Relaxed point defects in SnS2 (Fd-3m)

Each is one defect in a periodic cell, named by the atoms that it adds and removes. Nearby atoms may have rearranged, and its site needn't be the most stable one. Unless it was free, the lattice is the bulk crystal's, which may come from another functional.

In in place of one Sn atom (InS32Sn15, charge +3), relaxed in HSE06:
48
Lattice="0 10.4399 0 -10.4399 0 0 0 0 10.4399" pbc="T T T"
S -7.794 0.047 0.027
S -10.35 2.562 0.071
S -2.607 5.304 0.051
S -5.034 7.886 0.09
Sn -2.513 7.806 0.284
S -2.104 10.414 1.283
Sn -0.013 2.898 2.538
S -5.277 5.208 2.515
Sn -7.588 10.425 2.499
S -7.926 2.48 2.559
S -2.594 2.764 2.558
Sn -2.707 5.216 2.647
Sn -5.29 7.729 2.615
S -7.864 7.923 2.607
S -0.067 5.335 2.657
S -5.169 10.418 2.662
S -2.739 7.651 2.808
S -1.102 10.252 3.055
S -2.48 0.146 4.642
S -0.032 2.659 5.047
Sn -2.591 2.737 5.108
S -7.98 10.419 5.056
Sn -5.52 0.021 5.153
S -5.142 2.534 5.218
S -2.589 5.195 5.247
Sn -0.005 5.232 5.238
S -7.879 5.262 5.218
Sn -7.912 7.803 5.211
S -5.354 7.912 5.151
S -0.014 7.774 5.304
Sn -2.415 10.334 7.313
S -2.542 2.366 7.649
S -4.98 10.4 7.578
S -10.417 10.36 7.697
S -7.73 2.604 7.848
Sn -5.168 2.589 7.805
S -10.374 5.194 7.789
Sn -7.782 5.191 7.782
S -5.194 5.153 7.822
S -7.863 7.772 7.771
Sn -10.41 7.731 7.872
S -2.539 7.988 8.014
In -10.294 0.031 10.198
S -5.178 2.624 10.347
Sn -7.753 2.64 10.407
S -7.716 5.194 10.35
Sn -5.151 5.228 10.377
S -0.025 7.911 10.435

In in place of one Sn atom (InS32Sn15, charge +2, atomic moments summing to 0.6 μB), relaxed in HSE06:
48
Lattice="0 10.4399 0 -10.4399 0 0 0 0 10.4399" pbc="T T T"
Sn -7.785 2.694 0.028
S -7.668 0.095 0.053
S -2.622 5.251 0.073
S -5.035 7.875 0.102
Sn -2.488 7.745 0.179
S -2.127 0.034 0.824
S -0.895 10.385 2.366
Sn -0.157 2.654 2.5
Sn -7.518 0.004 2.562
S -8.015 2.455 2.602
S -2.712 2.717 2.633
S -0.073 5.164 2.626
S -5.239 5.272 2.567
Sn -5.202 7.794 2.64
S -7.807 7.949 2.607
Sn -2.668 5.211 2.676
S -2.631 7.705 2.719
S -5.095 10.418 2.668
S -2.691 0.041 5.068
S -0.106 2.558 5.06
S -7.826 10.403 5.105
Sn -5.275 0.007 5.247
Sn -2.647 2.652 5.207
Sn -10.416 5.156 5.19
S -2.558 5.168 5.245
S -7.859 5.253 5.234
S -10.427 7.728 5.221
Sn -7.868 7.818 5.199
S -5.298 7.886 5.183
S -5.191 2.565 5.299
Sn -2.579 10.419 7.49
S -0.062 10.355 7.591
S -5.12 0.02 7.798
S -2.614 2.468 7.806
S -10.389 5.204 7.753
Sn -7.803 5.218 7.81
Sn -0.018 7.75 7.776
S -7.893 7.79 7.756
S -7.767 2.647 7.902
Sn -5.208 2.611 7.873
S -5.226 5.183 7.87
S -2.598 7.983 8.034
In -10.097 0.033 10.015
S -10.426 7.926 10.339
S -10.344 2.543 10.431
S -5.227 2.69 10.433
S -7.751 5.241 10.393
Sn -5.186 5.267 10.425

In in place of one Sn atom (InS32Sn15, charge +1), relaxed in HSE06:
48
Lattice="0 10.4399 0 -10.4399 0 0 0 0 10.4399" pbc="T T T"
S -7.669 0.101 0.04
Sn -7.801 2.685 0.018
S -5.232 2.715 0.002
S -2.625 5.314 0.077
S -5.03 7.895 0.117
Sn -2.447 7.855 0.2
S -2.216 0.013 0.713
S -0.736 10.413 2.216
Sn -0.213 2.57 2.443
Sn -7.537 0.002 2.548
S -8.053 2.444 2.594
S -2.758 2.719 2.626
S -0.079 5.118 2.622
S -5.241 5.293 2.576
Sn -5.18 7.814 2.648
S -7.798 7.944 2.613
Sn -2.663 5.22 2.664
S -2.615 7.719 2.746
S -5.111 10.429 2.698
S -0.12 2.538 5.034
S -2.699 0.03 5.109
S -7.835 10.393 5.112
Sn -2.649 2.634 5.192
Sn -10.413 5.132 5.176
S -7.85 5.248 5.224
S -2.555 5.153 5.241
S -10.429 7.714 5.224
Sn -7.878 7.816 5.197
S -5.307 7.883 5.197
Sn -5.272 0.004 5.272
S -5.196 2.564 5.315
Sn -2.549 10.429 7.538
S -10.387 5.191 7.738
S -7.887 7.783 7.749
S -0.044 10.345 7.659
S -5.108 0.036 7.835
S -2.611 2.489 7.8
Sn -7.807 5.216 7.805
Sn -0.023 7.753 7.791
S -7.753 2.649 7.888
Sn -5.198 2.621 7.89
S -5.226 5.195 7.87
S -2.602 7.982 8.045
In -10.164 10.429 10.156
S -10.384 7.832 10.328
S -10.335 2.583 10.377
S -7.744 5.243 10.384
Sn -5.178 5.297 10.432

In in place of one Sn atom (InS32Sn15, atomic moments summing to 0.7 μB), relaxed in HSE06:
48
Lattice="0 10.4399 0 -10.4399 0 0 0 0 10.4399" pbc="T T T"
Sn -7.812 2.61 0.019
S -2.662 5.206 0.023
S -5.218 7.76 0.023
S -7.76 0.071 0.053
S -10.352 2.661 0.053
S -2.665 7.758 2.519
Sn -7.814 0.027 2.61
S -10.343 0.079 2.605
Sn -10.396 2.608 2.609
S -7.82 2.602 2.579
S -2.546 2.64 2.65
S -5.18 5.242 2.56
Sn -2.61 5.197 2.614
S -0.043 5.185 2.65
Sn -5.227 7.813 2.614
S -7.784 7.877 2.649
S -5.237 10.379 2.65
S -2.641 0.027 5.222
Sn -2.591 2.595 5.212
S -0.03 2.669 5.188
S -2.573 5.16 5.178
Sn 0 5.223 5.213
S -10.395 7.782 5.223
Sn -7.827 7.832 5.212
S -5.261 7.851 5.179
S -7.754 10.393 5.189
Sn -5.201 10.423 5.213
S -5.156 2.556 5.259
S -7.867 5.267 5.26
S -5.145 0.024 7.791
S -2.634 2.539 7.781
Sn -5.205 2.597 7.821
Sn -7.826 5.217 7.821
S -10.398 5.277 7.791
S -7.883 7.788 7.781
S -2.592 7.831 7.828
Sn -0.015 7.844 7.777
Sn -2.579 10.408 7.776
S -0.05 10.372 7.789
S -7.773 2.649 7.885
S -5.254 5.168 7.87
In -10.319 0.101 10.41
S -5.237 2.64 10.394
S -7.782 5.185 10.394
Sn -5.229 5.193 10.437
Sn -2.701 7.721 10.388
S -0.143 7.898 10.378
S -2.523 10.278 10.378

In in place of one Sn atom (InS32Sn15, charge -1), relaxed in HSE06:
48
Lattice="0 10.4399 0 -10.4399 0 0 0 0 10.4399" pbc="T T T"
Sn -7.837 2.597 0.016
S -2.658 5.26 0.037
S -5.175 7.776 0.036
S -7.8 0.068 0.062
S -10.366 2.634 0.061
Sn -7.837 0.019 2.594
S -10.369 0.065 2.635
Sn -10.415 2.598 2.594
S -7.838 2.596 2.585
Sn -2.603 5.217 2.603
S -5.173 5.262 2.57
Sn -5.216 7.833 2.602
S -2.65 7.782 2.556
S -2.562 2.652 2.657
S -0.038 5.183 2.658
S -7.781 7.872 2.657
S -5.252 10.398 2.658
S -2.659 0.045 5.249
Sn -2.604 2.606 5.215
S -0.042 2.662 5.178
Sn -10.436 5.219 5.215
S -2.572 5.172 5.173
S -10.39 7.775 5.249
Sn -7.828 7.831 5.215
S -5.263 7.862 5.173
S -7.773 10.393 5.178
Sn -5.216 10.439 5.215
S -5.169 2.575 5.257
S -7.859 5.265 5.258
S -5.182 0.04 7.773
Sn -5.216 2.605 7.828
S -2.651 2.566 7.774
Sn -7.829 5.219 7.828
S -10.394 5.252 7.773
S -7.867 7.784 7.774
S -2.592 7.842 7.846
Sn -0.015 7.837 7.833
Sn -2.597 10.419 7.833
S -0.064 10.37 7.801
S -7.781 2.654 7.876
S -5.258 5.176 7.86
In -10.432 0.002 10.438
S -5.259 2.661 10.394
S -7.773 5.175 10.394
Sn -5.216 5.219 10.434
Sn -2.597 7.838 10.416
S -0.068 7.809 10.367
S -2.625 10.367 10.366
